Relaxed structures from a DFT study of CCHCCHCHCC adsorbed on Ru(10-11)

They can include metastable forms and reference structures, such as a clean host or a free molecule. Learned potentials proposed many of the starting structures, and made any amorphous part.

A slab (C7H3Ru56), relaxed in rev-vdW-DF2 with the first 28 atoms held:
66
Lattice="9.7555 0 0 -4.8777 9.4871 0 0 0 22.5" pbc="T T F"
Ru 3.493 0 6
Ru 8.371 1.355 6
Ru 3.493 2.711 6
Ru -1.385 4.066 6
Ru 3.493 5.421 6
Ru -1.385 6.777 6
Ru 3.493 8.132 6
Ru 0.866 0 6.343
Ru 5.743 1.355 6.343
Ru 0.866 2.711 6.343
Ru 5.744 4.066 6.343
Ru 0.866 5.421 6.343
Ru 5.744 6.777 6.343
Ru 0.866 8.132 6.343
Ru 7.241 0 8.058
Ru 2.363 1.355 8.058
Ru 7.241 2.711 8.058
Ru 2.363 4.066 8.058
Ru -2.515 5.421 8.058
Ru 2.363 6.777 8.058
Ru -2.515 8.132 8.058
Ru 4.614 0 8.401
Ru -0.264 1.355 8.401
Ru 4.614 2.711 8.401
Ru -0.264 4.066 8.401
Ru 4.614 5.421 8.401
Ru -0.264 6.777 8.401
Ru 4.614 8.132 8.401
Ru 6.108 1.354 10.148
Ru 6.096 4.077 10.138
Ru 6.094 6.776 10.132
Ru 1.232 8.122 10.104
Ru 1.243 0.008 10.163
Ru 1.237 2.719 10.151
Ru 1.207 5.423 10.151
Ru 3.462 9.482 10.445
Ru 3.458 1.363 10.491
Ru 8.337 2.712 10.474
Ru 3.468 4.083 10.47
Ru -1.412 5.429 10.493
Ru 3.473 6.782 10.49
Ru -1.416 8.136 10.483
Ru 0.131 1.357 12.146
Ru 0.139 4.061 12.144
Ru 4.998 5.432 12.131
Ru 0.134 6.79 12.136
Ru 0.135 9.44 12.135
Ru 4.994 2.777 12.159
Ru 5.013 8.139 12.155
Ru 7.24 4.11 12.42
Ru 2.331 5.43 12.425
Ru -2.521 6.74 12.415
Ru 2.385 8.088 12.483
Ru 7.22 1.369 12.587
Ru 2.353 2.788 12.55
Ru -2.426 9.433 12.623
C 3.735 9.449 13.369
C 5.401 1.298 13.549
C 0.122 0.245 13.849
C 2.985 1.546 14.037
C 4.379 2.022 14.223
C -3.669 9.312 14.656
C 2.461 0.487 14.823
H 4.59 2.728 15.035
H -3.814 8.405 15.255
H 3.141 0.022 15.546

A slab (C7H3Ru56), relaxed in rev-vdW-DF2 with the first 28 atoms held:
66
Lattice="9.7555 0 0 -4.8777 9.4871 0 0 0 22.5" pbc="T T F"
Ru 3.493 0 6
Ru 8.371 1.355 6
Ru 3.493 2.711 6
Ru -1.385 4.066 6
Ru 3.493 5.421 6
Ru -1.385 6.777 6
Ru 3.493 8.132 6
Ru 0.866 0 6.343
Ru 5.743 1.355 6.343
Ru 0.866 2.711 6.343
Ru 5.744 4.066 6.343
Ru 0.866 5.421 6.343
Ru 5.744 6.777 6.343
Ru 0.866 8.132 6.343
Ru 7.241 0 8.058
Ru 2.363 1.355 8.058
Ru 7.241 2.711 8.058
Ru 2.363 4.066 8.058
Ru -2.515 5.421 8.058
Ru 2.363 6.777 8.058
Ru -2.515 8.132 8.058
Ru 4.614 0 8.401
Ru -0.264 1.355 8.401
Ru 4.614 2.711 8.401
Ru -0.264 4.066 8.401
Ru 4.614 5.421 8.401
Ru -0.264 6.777 8.401
Ru 4.614 8.132 8.401
Ru 1.235 -0.001 10.146
Ru 6.104 1.359 10.149
Ru 6.088 4.077 10.149
Ru 1.211 5.423 10.149
Ru 6.096 6.78 10.137
Ru 1.244 8.122 10.101
Ru 1.23 2.719 10.158
Ru 3.46 9.481 10.443
Ru 3.46 1.359 10.491
Ru 8.333 2.716 10.478
Ru 3.46 4.081 10.476
Ru -1.408 5.425 10.496
Ru 3.476 6.782 10.496
Ru -1.402 8.131 10.47
Ru 0.102 1.349 12.123
Ru 0.142 4.065 12.148
Ru 5.009 5.441 12.138
Ru 0.137 6.788 12.131
Ru 0.139 9.426 12.129
Ru 4.988 2.781 12.173
Ru 5.061 8.165 12.186
Ru 7.243 4.117 12.424
Ru 2.336 5.428 12.424
Ru -2.513 6.766 12.428
Ru 2.351 2.755 12.523
Ru 2.395 8.088 12.479
Ru -2.449 9.473 12.54
Ru 7.208 1.366 12.588
C 3.77 9.453 13.347
C 5.365 1.296 13.536
C 0.15 0.219 13.891
C 2.929 1.342 14.045
C 4.283 1.881 14.252
C 0.782 0.589 15.112
H 4.459 2.546 15.11
C 2.042 1.152 15.17
H 0.215 0.463 16.041
H 2.424 1.43 16.161

A slab (C7H3Ru56), relaxed in rev-vdW-DF2 with the first 28 atoms held:
66
Lattice="9.7555 0 0 -4.8777 9.4871 0 0 0 22.5" pbc="T T F"
Ru 3.493 0 6
Ru 8.371 1.355 6
Ru 3.493 2.711 6
Ru -1.385 4.066 6
Ru 3.493 5.421 6
Ru -1.385 6.777 6
Ru 3.493 8.132 6
Ru 0.866 0 6.343
Ru 5.743 1.355 6.343
Ru 0.866 2.711 6.343
Ru 5.744 4.066 6.343
Ru 0.866 5.421 6.343
Ru 5.744 6.777 6.343
Ru 0.866 8.132 6.343
Ru 7.241 0 8.058
Ru 2.363 1.355 8.058
Ru 7.241 2.711 8.058
Ru 2.363 4.066 8.058
Ru -2.515 5.421 8.058
Ru 2.363 6.777 8.058
Ru -2.515 8.132 8.058
Ru 4.614 0 8.401
Ru -0.264 1.355 8.401
Ru 4.614 2.711 8.401
Ru -0.264 4.066 8.401
Ru 4.614 5.421 8.401
Ru -0.264 6.777 8.401
Ru 4.614 8.132 8.401
Ru 6.103 1.356 10.145
Ru 6.082 4.07 10.147
Ru 1.205 5.426 10.144
Ru 6.089 6.783 10.142
Ru 1.248 8.124 10.096
Ru -3.641 9.482 10.142
Ru 1.221 2.723 10.174
Ru 3.454 1.358 10.485
Ru 8.337 2.71 10.469
Ru 3.457 4.073 10.482
Ru -1.416 5.427 10.488
Ru 3.481 6.779 10.501
Ru -1.404 8.126 10.46
Ru 3.478 9.483 10.463
Ru 0.098 4.101 12.141
Ru 5.004 5.432 12.14
Ru 0.124 6.798 12.124
Ru 0.142 9.427 12.108
Ru 0.092 1.411 12.17
Ru 4.989 2.763 12.174
Ru 5.071 8.136 12.225
Ru 7.228 4.107 12.42
Ru 2.318 5.436 12.417
Ru -2.499 6.745 12.437
Ru 2.356 2.776 12.54
Ru 2.385 8.066 12.475
Ru -2.44 9.441 12.53
Ru 7.212 1.367 12.581
C 3.705 9.399 13.326
C 5.409 1.26 13.541
C 0.117 0.134 13.85
C 2.985 1.324 13.979
C 4.33 1.83 14.258
C 0.507 1.383 14.443
C 1.84 1.918 14.601
H -0.29 1.923 14.969
H 4.482 2.515 15.104
H 1.971 2.693 15.368

A slab (C7H3Ru56), relaxed in rev-vdW-DF2 with the first 28 atoms held:
66
Lattice="9.7555 0 0 -4.8777 9.4871 0 0 0 22.5" pbc="T T F"
Ru 3.493 0 6
Ru 8.371 1.355 6
Ru 3.493 2.711 6
Ru -1.385 4.066 6
Ru 3.493 5.421 6
Ru -1.385 6.777 6
Ru 3.493 8.132 6
Ru 0.866 0 6.343
Ru 5.743 1.355 6.343
Ru 0.866 2.711 6.343
Ru 5.744 4.066 6.343
Ru 0.866 5.421 6.343
Ru 5.744 6.777 6.343
Ru 0.866 8.132 6.343
Ru 7.241 0 8.058
Ru 2.363 1.355 8.058
Ru 7.241 2.711 8.058
Ru 2.363 4.066 8.058
Ru -2.515 5.421 8.058
Ru 2.363 6.777 8.058
Ru -2.515 8.132 8.058
Ru 4.614 0 8.401
Ru -0.264 1.355 8.401
Ru 4.614 2.711 8.401
Ru -0.264 4.066 8.401
Ru 4.614 5.421 8.401
Ru -0.264 6.777 8.401
Ru 4.614 8.132 8.401
Ru 1.202 0.001 10.147
Ru 1.216 2.705 10.069
Ru 6.104 4.078 10.139
Ru 1.24 5.426 10.145
Ru 1.233 8.135 10.119
Ru 6.093 1.359 10.153
Ru 6.085 6.784 10.155
Ru 8.334 0.004 10.486
Ru 3.473 1.342 10.458
Ru 8.337 2.726 10.464
Ru 3.478 4.061 10.48
Ru -1.409 5.438 10.451
Ru 3.463 6.771 10.502
Ru -1.4 8.148 10.514
Ru 0.116 1.349 12.121
Ru 0.146 4.079 12.103
Ru 5.037 5.449 12.142
Ru 5.009 0.035 12.226
Ru 4.975 2.735 12.214
Ru 0.141 6.77 12.169
Ru 5.03 8.13 12.152
Ru 7.261 1.383 12.426
Ru 2.282 2.629 12.407
Ru 2.341 8.188 12.421
Ru 7.255 4.063 12.498
Ru -2.499 6.783 12.513
Ru -2.499 9.481 12.51
Ru 2.467 5.441 12.634
C 3.821 1.368 13.363
C -1.066 5.438 13.386
C 0.206 5.108 13.847
C 2.937 3.461 14.089
C 4.048 2.52 14.252
C 1.359 5.413 14.633
C 2.569 4.637 14.785
H 4.758 2.525 15.093
H 1.296 6.301 15.273
H 3.261 5.024 15.544

A slab (C7H3Ru56), relaxed in rev-vdW-DF2 with the first 28 atoms held:
66
Lattice="9.7555 0 0 -4.8777 9.4871 0 0 0 22.5" pbc="T T F"
Ru 3.493 0 6
Ru 8.371 1.355 6
Ru 3.493 2.711 6
Ru -1.385 4.066 6
Ru 3.493 5.421 6
Ru -1.385 6.777 6
Ru 3.493 8.132 6
Ru 0.866 0 6.343
Ru 5.743 1.355 6.343
Ru 0.866 2.711 6.343
Ru 5.744 4.066 6.343
Ru 0.866 5.421 6.343
Ru 5.744 6.777 6.343
Ru 0.866 8.132 6.343
Ru 7.241 0 8.058
Ru 2.363 1.355 8.058
Ru 7.241 2.711 8.058
Ru 2.363 4.066 8.058
Ru -2.515 5.421 8.058
Ru 2.363 6.777 8.058
Ru -2.515 8.132 8.058
Ru 4.614 0 8.401
Ru -0.264 1.355 8.401
Ru 4.614 2.711 8.401
Ru -0.264 4.066 8.401
Ru 4.614 5.421 8.401
Ru -0.264 6.777 8.401
Ru 4.614 8.132 8.401
Ru 1.221 2.716 10.146
Ru 6.086 4.07 10.097
Ru 1.219 5.429 10.148
Ru 6.107 6.785 10.104
Ru 1.221 8.135 10.136
Ru 1.206 0.004 10.156
Ru 6.107 1.359 10.152
Ru 8.343 0.009 10.496
Ru 3.474 1.361 10.494
Ru 8.345 2.717 10.485
Ru 3.47 4.057 10.459
Ru -1.4 5.441 10.452
Ru 3.462 6.776 10.477
Ru -1.411 8.134 10.497
Ru 0.146 1.342 12.144
Ru 5.002 8.131 12.139
Ru 0.124 9.469 12.13
Ru 5.01 2.661 12.214
Ru 0.062 4.034 12.22
Ru 4.973 5.474 12.151
Ru 0.137 6.769 12.215
Ru 2.334 0.004 12.426
Ru 7.255 1.298 12.448
Ru 2.323 8.116 12.422
Ru 2.348 2.7 12.455
Ru 7.178 4.086 12.517
Ru 2.398 5.415 12.514
Ru -2.542 6.809 12.467
C 3.874 4.119 13.303
C -1.072 5.547 13.374
C -1.075 4.303 13.984
C 6.129 3.462 14.159
C 4.696 3.464 14.297
H 4.24 2.93 15.145
C -1.447 3.599 15.188
C 7.027 3.119 15.255
H -0.734 3.484 16.009
H 6.651 2.631 16.162
